Relaxed structures from a DFT study of Sb substituting for Si at the coincidence interface of B20 CoSi(001) with Ti-terminated TiN(111)

They can include metastable forms and reference structures, such as a clean host or a free molecule. Learned potentials proposed many of the starting structures, and made any amorphous part.

A periodic cell (Co72N45SbSi71Ti60), relaxed in r2SCAN with the first 54 atoms held:
249
Lattice="8.7644 0 0 -4.3822 13.1466 0 -0.7296 0.1152 23.0593" pbc="T T T"
N 1.45 0.997 18.618
N 7.294 0.954 18.637
N 2.917 3.534 18.581
N 0.014 3.611 18.566
N 5.823 3.569 18.634
N -1.472 6.168 18.585
N 1.44 6.208 18.599
N 4.365 6.162 18.616
N 4.38 0.949 18.683
N -2.945 8.817 18.679
N -0.006 8.824 18.674
N 2.901 8.774 18.662
N -1.475 11.44 18.699
N -4.361 11.509 18.673
N 1.457 11.472 18.734
Ti 2.895 5.268 19.647
Ti -1.435 2.768 19.661
Ti -1.472 7.897 19.737
Ti 2.973 10.552 19.706
Ti 0.004 0.122 19.779
Ti 2.877 0.099 19.753
Ti 4.371 2.693 19.843
Ti 1.453 2.789 19.82
Ti 5.835 5.296 19.815
Ti -0.015 5.352 19.8
Ti 4.337 7.865 19.83
Ti -2.953 10.542 19.849
Ti 1.444 7.903 19.906
Ti -0.01 10.596 19.942
Ti 1.472 13.241 19.915
Co -0.924 4.048 21.729
Co 3.558 4.154 21.725
Si 2.731 1.835 21.796
Si -1.687 6.347 21.818
Si 2.69 6.474 21.803
Si 6.923 1.785 21.872
Co -0.784 8.612 21.863
Co 3.519 8.699 21.856
Co -0.718 12.825 21.891
Co 3.406 12.785 21.879
Si -1.666 10.73 22
Si 2.469 10.727 22.034
Si 1.313 4.169 22.196
Si -3.056 12.839 22.184
Si 5.69 4.057 22.405
Si -3.041 8.518 22.393
Co 0.435 1.923 22.494
Co 0.453 6.366 22.608
Co 4.849 6.366 22.59
Si 1.326 8.508 22.609
Co 4.795 1.92 22.721
Co -3.926 10.729 22.677
Si 1.307 12.811 22.71
Co 0.402 10.696 22.89
Co 3.315 0.841 0.85
Co -1.029 5.259 0.839
Co 3.338 5.266 0.799
Co 7.766 0.88 0.937
Si -0.126 3.107 0.87
Si 4.194 3.131 0.882
Si -0.153 7.505 0.942
Si 4.253 7.524 0.927
Co -1.057 9.619 0.971
Co 3.357 9.655 1.011
Si -0.19 11.891 1.048
Si 4.259 11.873 1.017
Si 1.216 0.92 1.686
Co 2.086 3.054 1.749
Si 1.22 5.296 1.659
Si 5.591 5.304 1.66
Si 5.579 0.93 1.772
Co 6.484 3.064 1.769
Co 2.101 7.448 1.802
Co -2.299 7.453 1.795
Si -3.172 9.694 1.766
Si 1.213 9.679 1.859
Co -2.302 11.832 1.863
Co 2.098 11.838 1.9
Co -0.105 3.99 3.017
Co 4.27 3.996 3.02
Si 3.389 1.752 3.106
Si 7.787 1.755 3.121
Si -0.98 6.128 3.072
Si 3.411 6.127 3.083
Co -0.117 8.36 3.103
Co 4.279 8.37 3.098
Co -0.112 12.767 3.133
Co 4.285 12.769 3.126
Si -0.985 10.517 3.185
Si 3.419 10.526 3.201
Si 2.033 3.947 3.872
Si 6.413 3.946 3.887
Co 1.161 6.198 3.927
Si -2.341 8.33 3.949
Co 1.165 1.783 3.969
Co 5.54 1.796 3.985
Co 5.538 6.187 3.95
Si 2.046 8.33 3.959
Co -3.213 10.569 4.042
Si -2.355 12.705 3.98
Si 2.034 12.71 4
Co 1.161 10.571 4.051
Si -0.177 3.119 5.236
Co -1.042 5.291 5.196
Co 3.348 5.276 5.229
Co 3.362 0.87 5.271
Co 7.745 0.886 5.279
Si 4.233 3.128 5.267
Si -0.153 7.524 5.315
Si 4.242 7.523 5.311
Co -1.027 9.66 5.316
Co 3.359 9.656 5.317
Si -0.152 11.884 5.381
Si 4.235 11.891 5.378
Co 2.088 3.021 6.048
Si 1.174 5.359 6.017
Si 1.204 0.91 6.146
Si 5.609 0.922 6.147
Co 6.473 3.052 6.128
Si 5.617 5.322 6.072
Co -2.292 7.482 6.172
Co 2.082 7.482 6.179
Si -3.151 9.719 6.185
Si 1.225 9.724 6.189
Co 2.101 11.848 6.247
Co -2.292 11.84 6.256
Co -0.193 4.03 7.292
Co 4.342 4.002 7.379
Si 3.456 6.206 7.436
Si 3.427 1.694 7.475
Si -0.97 6.169 7.505
Co -0.087 8.403 7.47
Co 4.314 8.412 7.474
Co -0.061 12.751 7.513
Co 4.28 12.77 7.515
Si 7.782 1.757 7.591
Si -0.963 10.537 7.622
Si 3.431 10.553 7.613
Sb 1.962 3.927 8.264
Si 6.477 3.96 8.269
Co 5.586 6.199 8.271
Co 1.132 6.289 8.335
Si 2.063 8.37 8.337
Co 1.099 1.716 8.448
Co 5.583 1.815 8.357
Si -2.292 8.33 8.354
Co 1.186 10.586 8.446
Si -2.358 12.69 8.409
Si 2.087 12.733 8.421
Co -3.212 10.573 8.486
Co 3.403 5.318 9.538
Co 3.368 0.878 9.639
Si 4.29 3.142 9.718
Co -0.941 5.213 9.667
Si 4.305 7.472 9.738
Co 3.419 9.607 9.732
Co -0.962 9.591 9.764
Co 7.77 0.877 9.88
Si -0.081 7.459 9.98
Si -0.125 11.893 9.961
Si 4.262 11.78 10.162
Si 5.486 5.246 10.307
Si -0.1 3.122 10.394
Si 5.505 1.027 10.498
Co 6.375 3.184 10.489
Si 1.294 5.335 10.453
Co -2.279 7.262 10.498
Co 2.203 7.413 10.49
Si 1.274 9.614 10.537
Si 1.303 0.949 10.584
Co 2.254 3.112 10.559
Si -3.119 9.477 10.555
Co -2.259 11.782 10.639
Co 2.027 11.903 10.634
Ti 4.37 8.022 12.447
Ti 2.905 0.079 12.537
Ti 4.384 2.669 12.468
Ti -0.051 5.342 12.543
Ti 2.898 5.328 12.469
Ti -1.504 8.053 12.543
Ti -0.012 10.628 12.537
Ti -4.398 13.137 12.538
Ti 7.298 2.64 12.618
Ti 1.435 8.024 12.621
Ti 2.907 10.577 12.567
Ti 1.407 2.666 12.654
Ti 5.89 5.36 12.667
Ti -2.946 10.658 12.717
Ti 1.482 13.152 12.706
N 4.377 4.443 13.638
N 2.921 1.819 13.703
N 5.823 1.809 13.75
N -1.458 4.405 13.712
N 1.44 4.475 13.69
N -0.033 7.094 13.688
N 2.909 7.098 13.679
N 5.822 7.144 13.703
N -1.478 9.759 13.744
N -0.019 12.349 13.736
N -0.023 1.77 13.768
N 4.357 9.711 13.757
N 1.45 9.754 13.776
N 2.927 12.306 13.799
N -2.928 12.388 13.784
Ti 2.931 3.59 14.876
Ti 5.82 3.558 14.905
Ti -1.478 6.212 14.915
Ti 1.453 6.204 14.881
Ti 4.352 6.206 14.879
Ti -2.94 8.835 14.945
Ti -0.025 8.843 14.939
Ti 2.914 8.825 14.938
Ti 1.454 0.941 14.953
Ti 7.303 0.931 14.972
Ti 4.362 0.955 14.956
Ti -0.025 3.597 14.95
Ti 1.435 11.444 14.969
Ti -1.445 11.474 14.967
Ti 4.358 11.475 14.998
N 2.913 5.336 16.134
N 1.464 2.709 16.167
N 4.369 2.699 16.161
N 7.284 2.698 16.17
N -0.012 5.348 16.156
N 5.823 5.337 16.151
N -1.478 7.962 16.185
N 1.442 7.967 16.186
N 4.367 7.956 16.176
N -2.927 10.584 16.224
N -0.013 10.581 16.229
N 2.907 10.572 16.216
N -4.39 13.214 16.212
N -1.458 13.208 16.21
N 1.44 13.205 16.222
Ti 0.006 1.823 17.412
Ti 2.914 1.83 17.424
Ti 5.824 1.814 17.428
Ti 1.442 4.445 17.362
Ti 4.39 4.442 17.403
Ti -1.483 4.47 17.408
Ti -0.004 7.081 17.418
Ti 2.904 7.09 17.419
Ti 5.816 7.077 17.425
Ti -2.932 12.323 17.434
Ti -1.468 9.722 17.485
Ti 1.436 9.716 17.485
Ti 4.373 9.705 17.47
Ti 0.004 12.328 17.509
Ti 2.905 12.353 17.476

A slab (Co72N45SbSi71Ti60, net moment 9 μB), relaxed in r2SCAN with the first 54 atoms held:
249
Lattice="8.7644 0 0 -4.3822 13.1466 0 0 0 34.04" pbc="T T F"
N 2.917 3.534 12.516
N 0.014 3.611 12.501
N -1.472 6.168 12.519
N 1.44 6.208 12.533
N 4.38 0.949 12.618
N 1.45 0.997 12.553
N 7.294 0.954 12.572
N 5.823 3.569 12.569
N 4.365 6.162 12.551
N -0.006 8.824 12.609
N 2.901 8.774 12.597
N 5.819 8.817 12.614
N -1.475 11.44 12.634
N 4.403 11.509 12.608
N 1.457 11.472 12.668
Ti 7.329 2.768 13.596
Ti 2.895 5.268 13.582
Ti 2.973 10.552 13.641
Ti 0.004 0.122 13.714
Ti 2.877 0.099 13.688
Ti -0.015 5.352 13.735
Ti -1.472 7.897 13.672
Ti 5.854 0.094 13.85
Ti 4.371 2.693 13.777
Ti 1.453 2.789 13.754
Ti 5.835 5.296 13.75
Ti 1.444 7.903 13.841
Ti 4.337 7.865 13.765
Ti -2.953 10.542 13.784
Ti -0.01 10.596 13.877
Si 2.731 1.835 15.731
Co -0.924 4.048 15.664
Co 3.558 4.154 15.66
Si 2.69 6.474 15.738
Si 6.923 1.785 15.807
Si -1.687 6.347 15.753
Co -0.784 8.612 15.798
Co 3.519 8.699 15.791
Co -0.718 12.825 15.825
Co 3.406 12.785 15.813
Si -1.666 10.73 15.935
Si 2.469 10.727 15.968
Si 1.313 4.169 16.13
Si -3.056 12.839 16.119
Si 5.69 4.057 16.34
Si 5.723 8.518 16.328
Co 0.435 1.923 16.429
Co 0.453 6.366 16.543
Co 4.849 6.366 16.525
Si 1.326 8.508 16.544
Co 4.838 10.729 16.612
Si 1.307 12.811 16.645
Co 4.795 1.92 16.656
Co 0.402 10.696 16.824
Ti -0.01 0.081 6.525
Ti 2.912 0.08 6.527
Ti 5.834 0.082 6.527
Ti 1.451 2.716 6.506
Ti 4.373 2.715 6.508
Ti 7.296 2.717 6.51
Ti -0.01 5.357 6.502
Ti 2.911 5.357 6.504
Ti 5.835 5.36 6.505
Ti -1.471 7.991 6.52
Ti 1.449 7.992 6.52
Ti 4.374 7.992 6.52
Ti -2.931 10.608 6.531
Ti -0.011 10.608 6.534
Ti 2.912 10.61 6.536
N -0.01 1.831 7.635
N 2.916 1.831 7.636
N 5.833 1.831 7.638
N -1.472 4.468 7.623
N 1.453 4.468 7.624
N 4.373 4.469 7.624
N -0.011 7.105 7.639
N 2.912 7.104 7.637
N 5.833 7.106 7.642
N -1.47 9.73 7.661
N 1.451 9.73 7.662
N 4.371 9.729 7.66
N 2.91 12.35 7.658
N -2.928 12.35 7.658
N -0.009 12.351 7.66
Ti -0.012 3.582 8.833
Ti 2.917 3.58 8.838
Ti 5.832 3.575 8.835
Ti -1.471 6.214 8.844
Ti 1.453 6.214 8.834
Ti 4.37 6.211 8.841
Ti 4.373 0.946 8.862
Ti 7.293 0.949 8.858
Ti 1.454 0.953 8.853
Ti -2.93 8.847 8.875
Ti -0.011 8.845 8.874
Ti 2.909 8.843 8.872
Ti -1.464 11.473 8.884
Ti 1.45 11.469 8.883
Ti 4.373 11.471 8.874
N -0.009 0.074 10.124
N 2.921 0.064 10.126
N 5.829 0.068 10.136
N 1.457 2.704 10.092
N 4.378 2.697 10.097
N 7.291 2.704 10.094
N -0.01 5.345 10.091
N 2.914 5.334 10.084
N 5.83 5.337 10.091
N -1.475 7.966 10.121
N 1.448 7.971 10.124
N 4.372 7.966 10.118
N -2.929 10.59 10.139
N 2.909 10.589 10.141
N -0.009 10.589 10.151
Ti 0.006 1.829 11.339
Ti 1.438 4.448 11.306
Ti 4.392 4.443 11.346
Ti -1.482 4.471 11.341
Ti 2.917 1.825 11.356
Ti 5.827 1.812 11.358
Ti -0.004 7.092 11.363
Ti 2.906 7.094 11.361
Ti 5.819 7.078 11.368
Ti -1.464 9.723 11.417
Ti 1.437 9.722 11.421
Ti 4.372 9.714 11.395
Ti -2.937 12.325 11.366
Ti 0.008 12.326 11.438
Ti 2.908 12.355 11.401
Co 2.559 0.956 17.847
Co -1.782 5.375 17.843
Co 2.594 5.376 17.804
Co 7.02 0.996 17.943
Si -0.875 3.223 17.878
Si 3.455 3.244 17.882
Si -0.891 7.611 17.943
Si 3.507 7.628 17.929
Co -1.811 9.731 17.967
Co 2.616 9.761 18.012
Si -0.923 12.004 18.042
Si 3.509 11.984 18.013
Si 0.465 1.037 18.704
Si 0.475 5.405 18.675
Si 4.842 5.406 18.676
Si 4.836 1.044 18.779
Co 1.346 3.159 18.757
Co 5.74 3.174 18.786
Co 1.358 7.541 18.813
Co 5.729 7.535 18.802
Si 4.842 9.792 18.776
Si 0.469 9.779 18.859
Co -3.041 11.927 18.861
Co 1.355 11.945 18.904
Co -0.842 4.1 20.041
Co 3.52 4.099 20.035
Si 2.643 1.865 20.121
Si 7.047 1.872 20.139
Si -1.722 6.221 20.117
Si 2.664 6.225 20.111
Co -0.863 8.451 20.111
Co 3.538 8.458 20.109
Co -0.87 12.878 20.128
Co 3.546 12.875 20.126
Si -1.734 10.609 20.191
Si 2.67 10.62 20.202
Si 1.29 4.049 20.919
Si 5.669 4.051 20.921
Co 0.423 1.914 20.999
Co 4.79 1.914 20.999
Co 0.418 6.277 20.987
Co 4.797 6.274 20.984
Si 1.296 8.409 20.977
Si 5.673 8.411 20.97
Co 4.804 10.663 21.046
Si -3.1 12.814 20.987
Si 1.28 12.817 20.999
Co 0.41 10.661 21.051
Co 2.602 0.994 22.287
Co 6.989 0.995 22.283
Si -0.903 3.232 22.313
Si 3.475 3.232 22.313
Co -1.777 5.361 22.267
Co 2.606 5.362 22.266
Si -0.902 7.594 22.343
Si 3.489 7.597 22.346
Co -1.786 9.736 22.319
Co 2.609 9.738 22.316
Si -0.912 11.986 22.364
Si 3.479 11.989 22.36
Si 0.462 1.041 23.144
Si 4.845 1.037 23.145
Si 0.469 5.413 23.128
Si 4.852 5.413 23.13
Co 1.336 3.18 23.187
Co 5.717 3.178 23.182
Co 1.338 7.554 23.212
Co 5.719 7.554 23.221
Si 0.469 9.792 23.174
Si 4.852 9.797 23.192
Co -3.048 11.937 23.236
Co 1.337 11.938 23.226
Si 2.647 1.869 24.539
Si 7.029 1.867 24.535
Co -0.843 4.104 24.46
Co 3.541 4.104 24.462
Si -1.731 6.237 24.541
Si 2.65 6.233 24.536
Co -0.846 8.482 24.492
Co 3.546 8.482 24.505
Co -0.848 12.871 24.489
Co 3.537 12.872 24.49
Si -1.745 10.617 24.59
Si 2.658 10.619 24.582
Si 1.28 4.043 25.346
Si 5.667 4.027 25.344
Co 0.398 1.9 25.36
Co 4.78 1.887 25.362
Co 0.401 6.262 25.362
Co 4.785 6.251 25.368
Si 1.279 8.417 25.375
Si 5.662 8.416 25.404
Co 0.398 10.645 25.392
Si -3.104 12.822 25.363
Si 1.276 12.809 25.366
Co 4.787 10.646 25.464
Co 2.643 0.973 26.644
Co 7.018 0.976 26.642
Co -1.741 5.318 26.633
Co 2.639 5.323 26.637
Co -1.735 9.712 26.686
Co 2.614 9.707 26.687
Si -0.861 3.194 26.917
Si 3.518 3.187 26.909
Si 3.49 7.539 26.854
Si -0.87 7.551 26.907
Si -0.865 11.969 26.906
Si 3.491 12 26.852
Si 0.49 1.02 27.534
Si 4.878 0.961 27.532
Co 5.707 3.118 27.476
Co 1.326 3.154 27.48
Si 0.493 5.337 27.528
Si 4.869 5.283 27.521
Co 5.707 7.402 27.5
Co 1.311 7.495 27.492
Co 1.316 11.903 27.49
Co -3.047 12.025 27.509
Si 0.485 9.711 27.559
Sb 4.879 9.717 28.151

A slab (Co72N45SbSi71Ti60, net moment 8.5 μB), relaxed in r2SCAN with the first 54 atoms held:
249
Lattice="8.7644 0 0 -4.3822 13.1466 0 0 0 34.04" pbc="T T F"
N 2.917 3.534 12.516
N 0.014 3.611 12.501
N -1.472 6.168 12.519
N 1.44 6.208 12.533
N 4.38 0.949 12.618
N 1.45 0.997 12.553
N 7.294 0.954 12.572
N 5.823 3.569 12.569
N 4.365 6.162 12.551
N -0.006 8.824 12.609
N 2.901 8.774 12.597
N 5.819 8.817 12.614
N -1.475 11.44 12.634
N 4.403 11.509 12.608
N 1.457 11.472 12.668
Ti 7.329 2.768 13.596
Ti 2.895 5.268 13.582
Ti 2.973 10.552 13.641
Ti 0.004 0.122 13.714
Ti 2.877 0.099 13.688
Ti -0.015 5.352 13.735
Ti -1.472 7.897 13.672
Ti 5.854 0.094 13.85
Ti 4.371 2.693 13.777
Ti 1.453 2.789 13.754
Ti 5.835 5.296 13.75
Ti 1.444 7.903 13.841
Ti 4.337 7.865 13.765
Ti -2.953 10.542 13.784
Ti -0.01 10.596 13.877
Si 2.731 1.835 15.731
Co -0.924 4.048 15.664
Co 3.558 4.154 15.66
Si 2.69 6.474 15.738
Si 6.923 1.785 15.807
Si -1.687 6.347 15.753
Co -0.784 8.612 15.798
Co 3.519 8.699 15.791
Co -0.718 12.825 15.825
Co 3.406 12.785 15.813
Si -1.666 10.73 15.935
Si 2.469 10.727 15.968
Si 1.313 4.169 16.13
Si -3.056 12.839 16.119
Si 5.69 4.057 16.34
Si 5.723 8.518 16.328
Co 0.435 1.923 16.429
Co 0.453 6.366 16.543
Co 4.849 6.366 16.525
Si 1.326 8.508 16.544
Co 4.838 10.729 16.612
Si 1.307 12.811 16.645
Co 4.795 1.92 16.656
Co 0.402 10.696 16.824
Sb 3.925 11.773 4.354
Ti 2.923 0.087 6.518
Ti 5.864 0.069 6.49
Ti 1.455 2.722 6.511
Ti 4.382 2.702 6.508
Ti 7.301 2.723 6.508
Ti -0.011 5.358 6.501
Ti 2.916 5.359 6.503
Ti 5.829 5.362 6.501
Ti -1.474 7.988 6.516
Ti 1.442 7.988 6.525
Ti 4.367 7.983 6.519
Ti -2.948 10.618 6.509
Ti -0.014 10.599 6.529
Ti 0.001 0.101 6.557
Ti 2.899 10.595 6.561
N 2.92 1.831 7.638
N 5.839 1.824 7.63
N -0.009 1.867 7.65
N -1.474 4.469 7.622
N 1.455 4.471 7.626
N 4.373 4.463 7.621
N -0.015 7.105 7.644
N 2.909 7.104 7.642
N 5.829 7.107 7.641
N -2.918 12.348 7.647
N -0.002 12.354 7.642
N -1.469 9.726 7.651
N 1.424 9.715 7.676
N 4.376 9.723 7.651
N 2.912 12.349 7.679
Ti -0.012 3.586 8.834
Ti 2.919 3.582 8.839
Ti 5.831 3.577 8.834
Ti -1.476 6.213 8.845
Ti 1.453 6.214 8.836
Ti 4.37 6.209 8.84
Ti 4.378 0.942 8.852
Ti 1.455 0.955 8.859
Ti 7.292 0.962 8.864
Ti -0.017 8.846 8.872
Ti 2.906 8.844 8.879
Ti -2.932 8.851 8.873
Ti -1.469 11.47 8.874
Ti 1.439 11.465 8.887
Ti 4.379 11.467 8.871
N -0.008 0.075 10.125
N 2.922 0.063 10.121
N 5.831 0.067 10.132
N 1.458 2.706 10.095
N 4.38 2.696 10.095
N 7.29 2.707 10.096
N -0.01 5.349 10.094
N 2.914 5.333 10.085
N 5.829 5.336 10.091
N -1.479 7.965 10.122
N 1.445 7.971 10.126
N 4.371 7.968 10.118
N -2.926 10.589 10.138
N 2.907 10.589 10.141
N -0.011 10.589 10.152
Ti 0.007 1.83 11.342
Ti 1.438 4.449 11.307
Ti 4.393 4.443 11.347
Ti -1.483 4.471 11.34
Ti 2.918 1.824 11.354
Ti 5.826 1.811 11.357
Ti -0.005 7.091 11.362
Ti 2.907 7.094 11.36
Ti 5.817 7.079 11.367
Ti -1.463 9.724 11.415
Ti 1.436 9.72 11.423
Ti 4.372 9.715 11.395
Ti -2.936 12.325 11.364
Ti 0.007 12.328 11.435
Ti 2.909 12.354 11.398
Co 2.559 0.957 17.848
Co -1.782 5.375 17.843
Co 2.593 5.376 17.804
Co 7.019 0.998 17.943
Si -0.875 3.223 17.878
Si 3.454 3.243 17.883
Si -0.892 7.611 17.942
Si 3.506 7.628 17.928
Co -1.811 9.732 17.966
Co 2.615 9.762 18.011
Si -0.924 12.004 18.042
Si 3.509 11.985 18.013
Si 0.465 1.038 18.705
Si 0.474 5.404 18.675
Si 4.842 5.406 18.676
Si 4.835 1.046 18.78
Co 1.345 3.159 18.758
Co 5.74 3.174 18.786
Co 1.358 7.54 18.812
Co 5.729 7.535 18.801
Si 4.841 9.793 18.776
Si 0.468 9.78 18.859
Co -3.042 11.93 18.86
Co 1.354 11.946 18.902
Co -0.842 4.1 20.043
Co 3.522 4.098 20.036
Si 2.643 1.865 20.124
Si 7.048 1.875 20.139
Si -1.722 6.22 20.116
Si 2.663 6.223 20.111
Co -0.863 8.452 20.109
Co 3.535 8.459 20.108
Co -0.87 12.88 20.128
Co 3.543 12.878 20.125
Si -1.734 10.612 20.19
Si 2.668 10.621 20.2
Si 1.29 4.048 20.92
Si 5.669 4.05 20.923
Co 0.425 1.917 21.006
Co 4.789 1.915 21.008
Co 0.418 6.277 20.989
Co 4.796 6.274 20.984
Si 1.293 8.41 20.974
Si 5.671 8.412 20.966
Co 4.802 10.664 21.043
Si -3.103 12.815 20.986
Si 1.278 12.818 20.997
Co 0.408 10.665 21.053
Co 2.595 0.989 22.296
Co 6.973 1 22.28
Si -0.904 3.232 22.319
Si 3.475 3.231 22.32
Co -1.779 5.361 22.267
Co 2.601 5.36 22.267
Si -0.901 7.597 22.34
Si 3.483 7.596 22.337
Co -1.789 9.739 22.315
Co 2.595 9.742 22.314
Si -0.91 11.991 22.372
Si 3.474 11.99 22.354
Si 0.466 5.414 23.132
Si 4.851 5.413 23.129
Si 0.46 1.047 23.157
Si 4.842 1.039 23.162
Co 1.339 3.179 23.195
Co 5.719 3.178 23.19
Co 1.336 7.556 23.21
Co 5.722 7.554 23.209
Si 0.469 9.8 23.184
Si 4.847 9.805 23.182
Co 1.331 11.939 23.222
Co -3.043 11.954 23.238
Co 3.524 12.88 24.445
Co -0.845 4.108 24.464
Co 3.537 4.11 24.459
Si -1.733 6.241 24.543
Si 2.651 6.243 24.542
Co -0.849 8.488 24.487
Co 3.538 8.476 24.47
Co -0.847 12.878 24.506
Si 2.638 1.86 24.557
Si 7.021 1.862 24.561
Si -1.744 10.632 24.584
Si 2.659 10.655 24.62
Co 0.388 1.915 25.369
Co 4.774 1.9 25.369
Si 5.663 4.043 25.353
Si 1.282 4.052 25.352
Co 0.397 6.267 25.357
Co 4.787 6.265 25.354
Si 1.279 8.422 25.368
Si 5.663 8.428 25.366
Co 4.786 10.64 25.382
Co 0.389 10.659 25.404
Si -3.191 12.814 25.418
Si 1.322 12.818 25.374
Co -1.735 5.336 26.639
Co 2.654 5.338 26.636
Co 2.632 0.965 26.658
Co 7.04 0.992 26.686
Co 2.634 9.648 26.663
Co -1.743 9.723 26.684
Si -0.849 3.21 26.946
Si 3.526 3.197 26.92
Si 3.521 7.54 26.92
Si -0.861 7.57 26.918
Si -0.904 11.969 26.952
Si 4.878 0.99 27.541
Co 1.345 3.16 27.471
Co 5.712 3.151 27.484
Si 0.507 5.338 27.524
Si 4.887 5.342 27.523
Co 1.323 7.49 27.483
Co 5.714 7.503 27.478
Si 4.834 9.682 27.489
Co -3.139 11.91 27.485
Co 1.324 11.945 27.461
Si 0.487 1.02 27.56
Si 0.503 9.69 27.553
